Relaxed structures: Nb8RhCo2Sb4

One point defect at a time was put into Nb8RhCo2Sb4: Co vacancy; Rh-on-Nb antisite; Sb vacancy. The perfect cell has 30 atoms. Its lattice was held, and the atoms relaxed.

Nb8RhCo2Sb4 (I-42m), relaxed in r2SCAN:
{"group": "I-42m", "cell": {"a": 10.452, "c": 4.925}, "sites": [["Co", "4c", 0, 0.5, 0], ["Nb", "16j", 0.0811, 0.2965, 0.7412], ["Rh", "2b", 0, 0, 0.5], ["Sb", "8i", 0.1476, 0.1476, 0.2215]]}

Nb8RhCo2Sb4 (I-42m), relaxed in PBEsol:
{"group": "I-42m", "cell": {"a": 10.361, "c": 4.893}, "sites": [["Co", "4c", 0, 0.5, 0], ["Nb", "16j", 0.0813, 0.2959, 0.2386], ["Rh", "2a", 0, 0, 0], ["Sb", "8i", 0.1475, 0.1475, 0.7181]]}

A neutral Co vacancy in Nb8RhCo2Sb4 (I-42m), 30-atom cell, relaxed in r2SCAN:
{"group": "C2", "cell": {"a": 11.554, "b": 10.452, "c": 9.849, "beta": 115.23}, "sites": [["Co", "2b", 0, 0.4991, 0.5], ["Co", "4c", 0.0015, 0.4998, 0.7487], ["Nb", "4c", 0.0764, 0.3067, 0.1615], ["Nb", "4c", 0.0784, 0.6937, 0.9167], ["Nb", "4c", 0.0825, 0.7043, 0.4225], ["Nb", "4c", 0.0842, 0.2949, 0.6592], ["Nb", "4c", 0.1987, 0.5762, 0.2271], ["Nb", "4c", 0.2012, 0.4235, 0.9713], ["Nb", "4c", 0.2051, 0.4199, 0.4768], ["Nb", "4c", 0.2066, 0.5813, 0.7293], ["Rh", "2a", 0, 0.9999, 0], ["Rh", "2b", 0, 0.9999, 0.5], ["Sb", "4c", 0.1459, 0.1495, 0.4328], ["Sb", "4c", 0.1459, 0.8496, 0.2106], ["Sb", "4c", 0.1471, 0.1492, 0.9354], ["Sb", "4c", 0.1476, 0.852, 0.7148]]}

A neutral Co vacancy in Nb8RhCo2Sb4 (I-42m), 30-atom cell, relaxed in PBEsol:
{"group": "C2", "cell": {"a": 11.459, "b": 10.361, "c": 9.787, "beta": 115.28}, "sites": [["Co", "2b", 0, 0.4992, 0.5], ["Co", "4c", 0.0011, 0.4999, 0.7482], ["Nb", "4c", 0.0768, 0.3067, 0.1605], ["Nb", "4c", 0.0785, 0.6938, 0.9181], ["Nb", "4c", 0.0828, 0.705, 0.4236], ["Nb", "4c", 0.0845, 0.2942, 0.6584], ["Nb", "4c", 0.1993, 0.5767, 0.2287], ["Nb", "4c", 0.2016, 0.4228, 0.9704], ["Nb", "4c", 0.2056, 0.4197, 0.4757], ["Nb", "4c", 0.207, 0.5814, 0.7311], ["Rh", "2a", 0, 0.0003, 0], ["Rh", "2b", 0, 0.9996, 0.5], ["Sb", "4c", 0.1457, 0.1494, 0.4308], ["Sb", "4c", 0.1457, 0.8496, 0.2119], ["Sb", "4c", 0.1471, 0.1492, 0.9336], ["Sb", "4c", 0.1474, 0.8521, 0.7169]]}

A neutral Rh-on-Nb antisite in Nb8RhCo2Sb4 (I-42m), 30-atom cell, relaxed in r2SCAN:
30
Lattice="-5.2262 5.2262 2.4623 5.2262 5.2262 2.4623 0 0 -9.8494" pbc="T T T"
Sb 1.534 1.563 -8.483
Rh 5.209 5.22 -7.371
Sb -1.528 1.553 -6.296
Nb -2.112 4.411 -6.244
Nb 2.104 6.084 -6.181
Nb 0.831 3.129 -6.1
Nb -0.85 7.368 -6.12
Rh 0 0.014 -4.901
Co -0.027 5.253 -4.921
Sb -3.659 3.673 -3.807
Nb 0.878 7.378 -3.755
Nb -0.793 3.057 -3.719
Nb 2.14 4.382 -3.653
Nb -2.129 6.065 -3.657
Sb -1.548 8.899 -3.55
Co -0.01 5.241 -2.475
Nb -2.089 4.368 -1.253
Nb 2.143 6.047 -1.301
Nb 0.825 3.095 -1.166
Nb -0.825 7.33 -1.204
Sb -3.632 6.755 -1.064
Co 0.027 5.213 0.021
Sb -3.69 3.729 1.077
Sb 3.665 6.76 1.095
Nb -0.877 3.119 1.183
Rh -2.191 6.065 1.237
Nb 0.819 7.338 1.206
Nb 2.133 4.377 1.284
Sb -1.56 8.851 1.345
Co -0.013 5.221 2.44

A neutral Rh-on-Nb antisite in Nb8RhCo2Sb4 (I-42m), 30-atom cell, relaxed in PBEsol:
30
Lattice="-5.1806 5.1806 2.4467 5.1806 5.1806 2.4467 0 0 -9.7868" pbc="T T T"
Sb 1.519 1.549 -8.41
Rh 5.162 5.176 -7.322
Sb -1.513 1.537 -6.271
Nb -2.101 4.37 -6.214
Nb 2.096 6.033 -6.154
Nb 0.827 3.096 -6.051
Nb -0.845 7.308 -6.073
Rh 0.003 0.012 -4.87
Co -0.025 5.207 -4.89
Sb -3.628 3.642 -3.802
Nb -0.792 3.03 -3.705
Nb 0.872 7.318 -3.738
Nb 2.122 4.343 -3.624
Nb -2.116 6.014 -3.621
Sb -1.534 8.821 -3.512
Co -0.004 5.194 -2.46
Nb -2.081 4.328 -1.259
Nb 2.126 5.998 -1.3
Nb -0.821 7.273 -1.182
Nb 0.821 3.057 -1.149
Sb -3.603 6.697 -1.04
Co 0.023 5.167 0.019
Sb -3.66 3.698 1.055
Sb 3.635 6.699 1.07
Nb -0.869 3.086 1.162
Rh -2.166 6.014 1.237
Nb 0.817 7.282 1.189
Nb 2.115 4.34 1.289
Sb -1.546 8.776 1.355
Co -0.013 5.176 2.425

A neutral Sb vacancy in Nb8RhCo2Sb4 (I-42m), 30-atom cell, relaxed in r2SCAN:
29
Lattice="-5.2262 5.2262 2.4623 5.2262 5.2262 2.4623 0 0 -9.8494" pbc="T T T"
Rh 1.681 1.688 -8.726
Nb 0.812 3.02 -6.156
Nb -2.125 4.346 -6.243
Nb 2.044 6.018 -6.222
Nb -0.992 7.234 -6.15
Co -0.037 5.13 -4.983
Sb 3.679 6.688 -3.927
Nb 0.781 7.232 -3.751
Nb -0.938 3.012 -3.739
Nb 2.114 4.321 -3.7
Nb -2.211 6.023 -3.716
Sb -1.584 8.864 -3.741
Sb 1.482 1.483 -3.596
Co -0.095 5.168 -2.507
Sb 1.468 8.889 -1.49
Nb 0.766 3.09 -1.27
Nb -2.231 4.279 -1.313
Nb 2.08 6.025 -1.288
Nb -0.907 7.336 -1.268
Sb 3.622 3.626 -1.107
Co -0.058 5.196 -0.037
Rh -0.06 10.365 -0.036
Nb -0.879 3.087 1.133
Nb 0.802 7.334 1.141
Nb 2.002 4.247 1.225
Nb -2.149 6.01 1.196
Sb 3.67 6.648 1.218
Co -0.018 5.215 2.417
Sb 1.417 8.896 3.688

A neutral Sb vacancy in Nb8RhCo2Sb4 (I-42m), 30-atom cell, relaxed in PBEsol:
29
Lattice="-5.1806 5.1806 2.4467 5.1806 5.1806 2.4467 0 0 -9.7868" pbc="T T T"
Rh 1.629 1.64 -8.655
Sb 3.635 3.639 -6.158
Nb -2.116 4.306 -6.211
Nb 2.031 5.982 -6.193
Nb 0.819 2.985 -6.122
Nb -0.986 7.171 -6.102
Co -0.03 5.075 -4.95
Sb 3.645 6.635 -3.908
Nb -0.93 2.981 -3.721
Nb 2.099 4.285 -3.668
Nb -2.19 5.983 -3.69
Nb 0.777 7.178 -3.736
Co -0.092 5.123 -2.49
Sb 1.457 8.815 -1.487
Nb -2.208 4.229 -1.308
Nb 2.07 5.974 -1.286
Nb -0.897 7.279 -1.255
Nb 0.766 3.046 -1.244
Sb 3.59 3.59 -1.091
Sb -3.704 6.652 -1.122
Co -0.061 5.156 -0.04
Rh -0.062 10.276 -0.031
Nb -0.888 3.059 1.118
Nb 0.804 7.274 1.125
Nb 1.984 4.207 1.219
Nb -2.145 5.962 1.204
Sb 3.66 6.557 1.202
Co -0.015 5.172 2.401
Sb 1.37 8.842 3.652
